Relaxed structures from a DFT study of cyclo[C(CHCH3)CHCHCHCH] adsorbed on Ni(111)

They can include metastable forms and reference structures, such as a clean host or a free molecule. Learned potentials proposed many of the starting structures, and made any amorphous part.

A slab (C7H8Ni64, net moment 38.1 μB), relaxed in rev-vdW-DF2 with the first 32 atoms held:
79
Lattice="9.8909 0 0 -4.9455 8.5658 0 0 0 22.5" pbc="T T F"
Ni 0 0 6
Ni 2.473 0 6
Ni 4.946 0 6
Ni 7.418 0 6
Ni -1.236 2.141 6
Ni 1.236 2.141 6
Ni 3.709 2.141 6
Ni 6.182 2.141 6
Ni -2.473 4.283 6
Ni 0 4.283 6
Ni 2.473 4.283 6
Ni 4.946 4.283 6
Ni -3.709 6.424 6
Ni -1.236 6.424 6
Ni 1.236 6.424 6
Ni 3.709 6.424 6
Ni 0 1.428 8.019
Ni 2.473 1.428 8.019
Ni 4.946 1.428 8.019
Ni 7.418 1.428 8.019
Ni -1.236 3.569 8.019
Ni 1.236 3.569 8.019
Ni 3.709 3.569 8.019
Ni 6.182 3.569 8.019
Ni -2.473 5.71 8.019
Ni 0 5.71 8.019
Ni 2.473 5.71 8.019
Ni 4.946 5.71 8.019
Ni -3.709 7.852 8.019
Ni -1.236 7.852 8.019
Ni 1.236 7.852 8.019
Ni 3.709 7.852 8.019
Ni 1.237 0.713 10.03
Ni 3.722 0.712 10.028
Ni 6.205 0.694 10.05
Ni 0.008 2.847 10.018
Ni 4.951 2.848 10.017
Ni 7.426 2.849 10.021
Ni -1.225 4.995 10.018
Ni 6.185 4.995 10.018
Ni -2.467 7.141 10.02
Ni 0.016 7.131 10.026
Ni 4.94 7.13 10.031
Ni 8.643 0.693 10.053
Ni 2.479 2.876 10.054
Ni 1.256 4.996 10.05
Ni 3.7 4.998 10.058
Ni 2.479 7.129 10.053
Ni 0.034 0.015 12.017
Ni 2.481 0.003 12.025
Ni 4.932 0.014 12.018
Ni 1.243 2.142 12.023
Ni 3.717 2.138 12.015
Ni -1.227 2.152 12.014
Ni 6.193 2.153 12.008
Ni -2.462 4.278 12.024
Ni -0.021 4.258 11.998
Ni 4.987 4.262 11.997
Ni -3.674 6.42 12.009
Ni -1.255 6.42 12.006
Ni 1.183 6.409 12.068
Ni 3.78 6.417 12.089
Ni 7.427 0.008 12.193
Ni 2.486 4.266 12.218
C 2.486 5.812 14.04
C 1.283 6.654 14.023
C 3.65 6.701 14.054
C 1.716 8.05 14.084
C 3.156 8.08 14.103
C 2.484 4.381 14.219
H 6.027 0.283 14.473
H 8.691 0.337 14.509
H 1.502 3.982 14.511
H 4.619 4.04 14.542
H 0.348 6.317 14.479
H 4.599 6.418 14.513
H 3.59 2.619 14.815
C 3.639 3.712 14.928
H 3.606 3.943 16.01

A slab (C7H8Ni64, net moment 37.9 μB), relaxed in rev-vdW-DF2 with the first 32 atoms held:
79
Lattice="9.8909 0 0 -4.9455 8.5658 0 0 0 22.5" pbc="T T F"
Ni 0 0 6
Ni 2.473 0 6
Ni 4.946 0 6
Ni 7.418 0 6
Ni -1.236 2.141 6
Ni 1.236 2.141 6
Ni 3.709 2.141 6
Ni 6.182 2.141 6
Ni -2.473 4.283 6
Ni 0 4.283 6
Ni 2.473 4.283 6
Ni 4.946 4.283 6
Ni -3.709 6.424 6
Ni -1.236 6.424 6
Ni 1.236 6.424 6
Ni 3.709 6.424 6
Ni 0 1.428 8.019
Ni 2.473 1.428 8.019
Ni 4.946 1.428 8.019
Ni 7.418 1.428 8.019
Ni -1.236 3.569 8.019
Ni 1.236 3.569 8.019
Ni 3.709 3.569 8.019
Ni 6.182 3.569 8.019
Ni -2.473 5.71 8.019
Ni 0 5.71 8.019
Ni 2.473 5.71 8.019
Ni 4.946 5.71 8.019
Ni -3.709 7.852 8.019
Ni -1.236 7.852 8.019
Ni 1.236 7.852 8.019
Ni 3.709 7.852 8.019
Ni 1.238 0.705 10.026
Ni 3.718 0.709 10.019
Ni 6.192 0.708 10.016
Ni 8.659 0.712 10.025
Ni 0.004 2.852 10.024
Ni 2.482 2.858 10.026
Ni 4.953 2.862 10.024
Ni 7.42 2.872 10.047
Ni -1.251 4.986 10.048
Ni 1.24 4.995 10.023
Ni 3.725 5.004 10.05
Ni -2.476 7.129 10.026
Ni 0.01 7.133 10.015
Ni 6.187 4.996 10.071
Ni 2.503 7.123 10.052
Ni 4.948 7.122 10.053
Ni 0 0.027 12.017
Ni 2.496 0.017 12.008
Ni 7.413 0.006 12.014
Ni -1.226 2.142 12.02
Ni 1.242 2.14 12.024
Ni 3.707 2.115 12.008
Ni 6.19 2.104 11.999
Ni 0.009 4.273 12.013
Ni 2.454 4.272 12.014
Ni -1.199 6.439 11.995
Ni 1.231 6.429 12.008
Ni 0.01 8.562 12.025
Ni 4.937 4.225 12.076
Ni -3.661 6.465 12.088
Ni -2.451 4.27 12.221
Ni 3.711 6.427 12.193
C 4.768 4.455 14.032
C 6.114 5.039 14.05
C 3.803 5.556 14.089
C 5.965 6.496 14.056
C 4.533 6.797 14.096
C 7.337 4.294 14.223
H 7.168 3.245 14.507
H 4.564 3.485 14.491
H 2.793 5.436 14.484
H -3.187 7.162 14.507
H 4.14 7.736 14.488
H -1.152 5.937 14.558
H -0.476 4.317 14.819
C -1.383 4.928 14.937
H -1.6 5.011 16.02

A slab (C7H8Ni64, net moment 38 μB), relaxed in rev-vdW-DF2 with the first 32 atoms held:
79
Lattice="9.8909 0 0 -4.9455 8.5658 0 0 0 22.5" pbc="T T F"
Ni 0 0 6
Ni 2.473 0 6
Ni 4.946 0 6
Ni 7.418 0 6
Ni -1.236 2.141 6
Ni 1.236 2.141 6
Ni 3.709 2.141 6
Ni 6.182 2.141 6
Ni -2.473 4.283 6
Ni 0 4.283 6
Ni 2.473 4.283 6
Ni 4.946 4.283 6
Ni -3.709 6.424 6
Ni -1.236 6.424 6
Ni 1.236 6.424 6
Ni 3.709 6.424 6
Ni 0 1.428 8.019
Ni 2.473 1.428 8.019
Ni 4.946 1.428 8.019
Ni 7.418 1.428 8.019
Ni -1.236 3.569 8.019
Ni 1.236 3.569 8.019
Ni 3.709 3.569 8.019
Ni 6.182 3.569 8.019
Ni -2.473 5.71 8.019
Ni 0 5.71 8.019
Ni 2.473 5.71 8.019
Ni 4.946 5.71 8.019
Ni -3.709 7.852 8.019
Ni -1.236 7.852 8.019
Ni 1.236 7.852 8.019
Ni 3.709 7.852 8.019
Ni 1.232 0.703 10.027
Ni 3.713 0.713 10.018
Ni 6.196 0.707 10.024
Ni -0.009 2.836 10.048
Ni 7.439 2.837 10.05
Ni 2.478 2.856 10.016
Ni 4.951 2.857 10.016
Ni -1.231 4.989 10.024
Ni 1.243 4.991 10.023
Ni 6.188 4.991 10.025
Ni -2.473 7.132 10.026
Ni 0.012 7.133 10.026
Ni 2.492 7.137 10.049
Ni 8.662 0.708 10.071
Ni 3.717 5.019 10.051
Ni 4.94 7.137 10.053
Ni 4.926 -0.001 12.006
Ni 3.717 2.14 12.024
Ni 1.276 2.15 11.997
Ni 6.159 2.153 12
Ni -2.46 4.277 12.02
Ni 0.004 4.279 12.013
Ni 2.48 4.263 12.008
Ni 4.956 4.262 12.015
Ni -3.678 6.398 12.019
Ni -1.228 6.413 12.022
Ni 1.223 6.401 12.015
Ni -2.439 8.562 12.009
Ni 0.065 0.005 12.09
Ni 7.366 0.009 12.072
Ni -1.226 2.149 12.22
Ni 3.717 6.41 12.193
C 8.677 0.594 14.047
C 2.542 8.301 14.028
C 2.994 6.91 14.091
C 4.433 6.902 14.103
C 4.908 8.286 14.057
C 8.657 2.025 14.221
H 0.911 0.017 14.508
H 6.546 0.059 14.481
H 7.668 2.411 14.506
H 2.374 6.104 14.485
H 5.038 6.084 14.496
H 0.894 2.391 14.563
H -0.154 3.801 14.821
C -0.092 2.709 14.939
H -0.134 2.479 16.021

A slab (C7H8Ni64, net moment 37.9 μB), relaxed in rev-vdW-DF2 with the first 32 atoms held:
79
Lattice="9.8909 0 0 -4.9455 8.5658 0 0 0 22.5" pbc="T T F"
Ni 0 0 6
Ni 2.473 0 6
Ni 4.946 0 6
Ni 7.418 0 6
Ni -1.236 2.141 6
Ni 1.236 2.141 6
Ni 3.709 2.141 6
Ni 6.182 2.141 6
Ni -2.473 4.283 6
Ni 0 4.283 6
Ni 2.473 4.283 6
Ni 4.946 4.283 6
Ni -3.709 6.424 6
Ni -1.236 6.424 6
Ni 1.236 6.424 6
Ni 3.709 6.424 6
Ni 0 1.428 8.019
Ni 2.473 1.428 8.019
Ni 4.946 1.428 8.019
Ni 7.418 1.428 8.019
Ni -1.236 3.569 8.019
Ni 1.236 3.569 8.019
Ni 3.709 3.569 8.019
Ni 6.182 3.569 8.019
Ni -2.473 5.71 8.019
Ni 0 5.71 8.019
Ni 2.473 5.71 8.019
Ni 4.946 5.71 8.019
Ni -3.709 7.852 8.019
Ni -1.236 7.852 8.019
Ni 1.236 7.852 8.019
Ni 3.709 7.852 8.019
Ni 6.178 0.704 10.027
Ni 8.664 0.709 10.015
Ni 0.01 2.85 10.016
Ni 4.947 2.847 10.026
Ni 2.477 2.854 10.025
Ni 7.426 2.85 10.019
Ni -1.229 5.003 10.023
Ni 1.238 5.013 10.048
Ni 3.713 4.994 10.024
Ni 6.19 5 10.026
Ni -2.458 7.145 10.049
Ni 2.458 7.128 10.047
Ni 4.949 7.136 10.023
Ni 1.265 0.699 10.052
Ni 3.711 0.698 10.053
Ni 0.005 7.137 10.071
Ni 7.454 0.015 11.996
Ni 9.884 0.004 12.008
Ni -1.227 2.137 12.025
Ni 1.23 2.147 12.013
Ni 3.709 2.168 12.015
Ni 6.203 2.158 12.009
Ni 0.008 4.245 11.998
Ni 2.483 4.283 12.02
Ni 4.95 4.281 12.024
Ni 7.416 4.255 12.007
Ni 3.717 6.414 12.013
Ni 6.162 6.413 12.015
Ni 4.989 0.04 12.091
Ni -1.245 6.364 12.074
Ni 2.471 0.001 12.193
Ni 1.259 6.414 12.22
C -1.411 6.581 14.031
C -0.074 7.185 14.049
C 4.701 0.073 14.057
C 3.264 0.353 14.099
C -2.392 7.666 14.086
C 1.158 6.455 14.222
H 5.429 0.748 14.512
H 2.856 1.284 14.495
H 1.001 5.405 14.509
H -1.601 5.605 14.487
H -3.401 7.53 14.477
H 2.536 8.119 14.559
H 3.236 6.508 14.819
C 2.32 7.106 14.937
H 2.102 7.186 16.019

A slab (C7H8Ni64, net moment 37.8 μB), relaxed in rev-vdW-DF2 with the first 32 atoms held:
79
Lattice="9.8909 0 0 -4.9455 8.5658 0 0 0 22.5" pbc="T T F"
Ni 0 0 6
Ni 2.473 0 6
Ni 4.946 0 6
Ni 7.418 0 6
Ni -1.236 2.141 6
Ni 1.236 2.141 6
Ni 3.709 2.141 6
Ni 6.182 2.141 6
Ni -2.473 4.283 6
Ni 0 4.283 6
Ni 2.473 4.283 6
Ni 4.946 4.283 6
Ni -3.709 6.424 6
Ni -1.236 6.424 6
Ni 1.236 6.424 6
Ni 3.709 6.424 6
Ni 0 1.428 8.019
Ni 2.473 1.428 8.019
Ni 4.946 1.428 8.019
Ni 7.418 1.428 8.019
Ni -1.236 3.569 8.019
Ni 1.236 3.569 8.019
Ni 3.709 3.569 8.019
Ni 6.182 3.569 8.019
Ni -2.473 5.71 8.019
Ni 0 5.71 8.019
Ni 2.473 5.71 8.019
Ni 4.946 5.71 8.019
Ni -3.709 7.852 8.019
Ni -1.236 7.852 8.019
Ni 1.236 7.852 8.019
Ni 3.709 7.852 8.019
Ni 1.231 0.715 10.044
Ni 3.707 0.713 10.024
Ni 4.957 2.841 10.013
Ni 7.424 2.849 10.027
Ni 0.007 2.85 10.024
Ni -1.23 4.997 10.023
Ni 1.259 4.985 10.043
Ni 3.713 4.987 10.017
Ni 6.184 5.013 10.034
Ni -2.493 7.135 10.045
Ni -0.006 7.136 10.016
Ni 2.48 7.137 10.022
Ni 4.947 7.149 10.043
Ni 6.208 0.694 10.051
Ni 8.664 0.698 10.063
Ni 2.486 2.874 10.053
Ni 2.503 0.018 12.016
Ni 4.939 0.001 12.018
Ni 3.724 2.139 12.027
Ni 6.198 2.122 12.022
Ni -1.234 2.172 12.019
Ni 1.27 2.195 12.016
Ni 4.979 4.22 11.975
Ni -2.46 4.279 12.017
Ni -0.002 4.284 12.017
Ni -1.254 6.42 12.018
Ni 1.176 6.426 11.979
Ni 3.693 6.38 11.994
Ni 6.153 6.404 12.129
Ni 2.482 8.527 12.142
Ni 0.049 0.076 12.153
Ni 2.502 4.324 12.243
C 5.128 6.551 13.947
C 3.657 6.412 13.963
C 3.08 7.771 13.99
C 9.137 0.146 14.079
C 2.935 5.147 14.104
C -4.46 7.976 14.062
H 3.613 4.335 14.416
H 5.761 5.782 14.407
H 9.032 1.157 14.476
H 0.928 5.92 14.541
H 2.114 7.976 14.465
H -3.519 8.356 14.463
H 1.14 4.196 14.885
C 1.646 5.17 14.913
H 1.873 5.413 15.969
